Relaxed structures: Pmmm KAuO2(011) on I-42d CuBS2(110)

3 cells of KAuO2(011) on 2 of CuBS2(110), with [01-1] along [1-10]; the film is strained by +3.6% and −0.7% in the plane and −1.4% along its normal. The learned potential PET-MAD placed the film on the substrate, for up to three pairs of terminations. DFT then relaxed up to 6 Å on each side of the interface, with the rest of the substrate held and the rest of the film rigid, and the same atoms of each slab alone.

The interface (24 Au, 22 B, 22 Cu, 24 K, 48 O and 44 S atoms), relaxed in r2SCAN+rVV10:
184
Lattice="4.3286 5.5453 0 -7.1041 5.5453 0 0 0 56" pbc="T T F"
S -5.333 6.143 6.981
S 0.383 6.143 6.981
S -1.297 3.591 7.606
S -2.685 9.137 7.606
Cu -4.691 8.105 7.769
Cu 1.025 8.105 7.769
B -6.685 5.457 7.911
B -0.969 5.457 7.911
S -0.821 0.784 9.007
Cu -4.451 5.575 9.008
Cu 1.266 5.575 9.008
S -2.209 6.329 9.007
B -0.667 2.723 9.203
B -2.055 8.269 9.203
S 1.162 3.326 9.427
S -0.226 8.872 9.427
S -1.689 3.298 10.779
S -3.077 8.843 10.779
B -3.548 2.778 10.977
B 2.168 2.778 10.977
Cu -1.385 5.52 10.979
Cu -2.772 11.065 10.979
S -5.016 6.385 11.131
S 0.7 6.385 11.131
S -4.326 3.612 12.539
S 1.391 3.612 12.539
Cu -0.694 2.773 12.725
B -4.246 5.545 12.725
B 1.47 5.545 12.725
Cu -2.082 8.318 12.725
S -2.39 6.092 12.911
S 3.326 6.092 12.911
S -5.248 6.092 14.298
S 0.468 6.092 14.298
B 0 0 14.484
Cu -3.552 2.773 14.484
Cu 2.164 2.773 14.484
B -1.388 5.545 14.484
S -1.468 3.612 14.67
S -2.855 9.158 14.67
S -0.774 0.84 16.056
S -2.161 6.385 16.056
B -0.694 2.773 16.242
Cu -4.246 5.545 16.242
Cu 1.47 5.545 16.242
B -2.082 8.318 16.242
S 1.162 3.319 16.428
S -0.226 8.865 16.428
S -1.696 3.319 17.815
S -3.084 8.865 17.815
Cu 0 0 18.001
B -3.552 2.773 18.001
B 2.164 2.773 18.001
Cu -1.388 5.545 18.001
S -5.02 6.385 18.187
S 0.697 6.385 18.187
S -4.326 3.612 19.574
S 1.391 3.612 19.574
Cu -0.694 2.773 19.76
B -4.246 5.545 19.76
B 1.47 5.545 19.76
Cu -2.082 8.318 19.76
S -2.39 6.092 19.946
S 3.326 6.092 19.946
S -5.285 6.124 21.323
Cu -3.444 2.758 21.43
S 0.501 6.071 21.358
B -1.361 5.531 21.515
B 4.3 5.537 21.518
Cu 2.091 2.804 21.659
S -1.389 3.611 21.731
S -2.905 9.144 21.678
S -0.803 0.871 23.1
S -2.149 6.339 23.067
Cu -4.243 5.527 23.19
B -2.068 8.262 23.203
S -0.221 8.847 23.315
B -0.625 2.828 23.364
Cu 1.405 5.671 23.518
S 1.2 3.381 23.719
B 0.878 7.905 24.458
Cu -6.772 5.346 24.639
S -1.798 3.215 24.87
S -2.91 8.738 24.856
S -4.859 6.191 25.212
B -4.763 8.065 25.235
Cu -1.816 5.559 25.257
S 0.446 6.463 25.392
O 2.143 2.784 26.654
O -2.518 6.086 27.15
K -0.275 1.591 27.535
O -0.261 4.249 27.514
Au 1.71 4.454 27.741
Au -3.04 8.042 27.672
K -2.767 3.253 27.93
K -5.148 5.056 27.974
Au -0.737 6.09 28.09
O -3.421 9.995 28.176
O -1.246 7.975 28.601
O 1.184 6.087 28.774
O -6.055 6.497 30.03
O -1.375 2.719 30.211
O -3.737 4.573 30.189
Au 0.551 2.753 30.785
K 2.749 5.553 30.784
Au -4.182 6.45 30.782
K -2.069 9.201 30.823
Au -1.839 4.564 30.867
K 0.314 7.355 30.913
O -4.629 8.317 31.388
O 0.056 4.55 31.54
O -2.312 6.415 31.521
O 1.758 6.754 33.133
O -0.61 8.603 33.133
O -2.978 10.451 33.133
Au -0.663 1.208 33.803
Au -3.031 3.056 33.803
K 1.501 3.981 33.802
Au -5.399 4.905 33.803
K -0.867 5.829 33.802
K -3.235 7.678 33.802
O -1.123 3.056 34.471
O -3.491 4.904 34.471
O -5.859 6.753 34.471
O 0.595 5.264 36.099
O -1.773 7.113 36.099
O -4.141 8.961 36.099
K 0.338 2.491 36.769
K -2.031 4.339 36.769
Au 2.502 5.263 36.77
K -4.399 6.188 36.769
Au 0.134 7.112 36.77
Au -2.234 8.96 36.77
O 2.043 7.111 37.438
O -0.325 8.959 37.438
O -2.693 10.808 37.438
O -0.569 3.774 39.066
O -2.937 5.623 39.066
O -5.305 7.471 39.066
K -0.826 1.001 39.736
K -3.194 2.849 39.736
Au 1.339 3.773 39.736
K -5.562 4.698 39.736
Au -1.029 5.622 39.736
Au -3.397 7.47 39.736
O 0.879 5.621 40.405
O -1.489 7.469 40.405
O -3.857 9.318 40.405
O -1.732 2.284 42.033
O -4.1 4.133 42.033
O -6.468 5.981 42.033
Au 0.176 2.283 42.703
Au -2.192 4.131 42.703
K 2.34 5.056 42.703
Au -4.56 5.98 42.703
K -0.028 6.904 42.703
K -2.396 8.753 42.703
O -0.284 4.131 43.373
O -2.652 5.979 43.373
O -5.02 7.827 43.373
O 1.391 6.278 45.027
O -0.977 8.127 45.027
O -3.345 9.975 45.027
Au 3.314 6.301 45.621
Au 0.946 8.149 45.621
Au -1.422 9.998 45.621
K 1.147 3.523 45.698
K -1.221 5.372 45.698
K -3.589 7.22 45.698
O -1.463 2.622 46.236
O -3.831 4.471 46.236
O -6.199 6.319 46.236
O 0.096 4.62 48.223
O -2.272 6.469 48.223
O -4.64 8.317 48.223
K -0.143 1.865 48.57
K -2.51 3.714 48.57
K -4.879 5.562 48.57
Au 2.072 4.709 48.651
Au -0.296 6.558 48.651
Au -2.664 8.406 48.651
O 1.67 6.635 49.036
O -0.698 8.483 49.036
O -3.066 10.332 49.036

The strained slab of Pmmm KAuO2(011) alone (24 Au, 24 K and 48 O atoms), relaxed in r2SCAN+rVV10:
96
Lattice="4.3286 5.5453 0 -7.1041 5.5453 0 0 0 35.84" pbc="T T F"
O -0.202 4.239 7.148
O -4.938 7.935 7.149
O -2.571 6.086 7.151
K -0.354 1.601 7.591
K -2.723 3.449 7.596
Au 1.757 4.307 7.552
K -5.09 5.297 7.595
Au -0.612 6.155 7.554
Au -2.98 8.004 7.554
O 1.363 6.244 7.984
O -1.006 8.092 7.987
O -3.373 9.941 7.985
O -1.385 2.723 9.924
O -3.754 4.571 9.926
O -6.121 6.42 9.924
Au 0.534 2.74 10.535
Au -1.834 4.588 10.537
K 2.703 5.518 10.475
Au -4.202 6.437 10.537
K 0.33 7.364 10.479
K -2.037 9.211 10.481
O 0.085 4.606 11.144
O -2.284 6.454 11.145
O -4.651 8.303 11.144
O 1.754 6.746 12.803
O -0.614 8.595 12.803
O -2.982 10.443 12.803
Au -0.667 1.2 13.473
Au -3.035 3.048 13.473
K 1.497 3.973 13.472
Au -5.403 4.897 13.473
K -0.871 5.821 13.472
K -3.239 7.67 13.472
O -1.127 3.047 14.142
O -3.495 4.896 14.142
O -5.863 6.744 14.142
O 0.591 5.256 15.77
O -1.777 7.105 15.77
O -4.145 8.953 15.77
K 0.334 2.483 16.439
K -2.034 4.331 16.439
Au 2.498 5.255 16.44
K -4.402 6.179 16.439
Au 0.13 7.104 16.44
Au -2.238 8.952 16.44
O 2.039 7.103 17.109
O -0.329 8.951 17.109
O -2.697 10.8 17.109
O -0.572 3.766 18.737
O -2.94 5.614 18.737
O -5.308 7.463 18.737
K -0.829 0.992 19.407
K -3.197 2.841 19.407
Au 1.335 3.765 19.407
K -5.565 4.689 19.407
Au -1.033 5.613 19.407
Au -3.401 7.462 19.407
O 0.876 5.612 20.076
O -1.492 7.461 20.076
O -3.86 9.309 20.076
O -1.736 2.276 21.704
O -4.104 4.124 21.704
O -6.472 5.973 21.704
Au 0.172 2.275 22.374
Au -2.196 4.123 22.374
K 2.336 5.048 22.374
Au -4.564 5.972 22.374
K -0.032 6.896 22.374
K -2.4 8.745 22.374
O -0.288 4.122 23.043
O -2.656 5.971 23.043
O -5.024 7.819 23.043
O 1.387 6.27 24.697
O -0.981 8.118 24.697
O -3.349 9.967 24.697
Au 3.31 6.293 25.291
Au 0.942 8.141 25.291
Au -1.426 9.99 25.291
K 1.143 3.515 25.368
K -1.224 5.364 25.368
K -3.592 7.212 25.368
O -1.466 2.614 25.906
O -3.834 4.463 25.906
O -6.202 6.311 25.906
O 0.092 4.612 27.893
O -2.276 6.461 27.893
O -4.644 8.309 27.893
K -0.146 1.857 28.24
K -2.514 3.706 28.24
K -4.882 5.554 28.24
Au 2.069 4.701 28.321
Au -0.299 6.549 28.321
Au -2.667 8.398 28.321
O 1.667 6.627 28.706
O -0.701 8.475 28.706
O -3.069 10.323 28.706
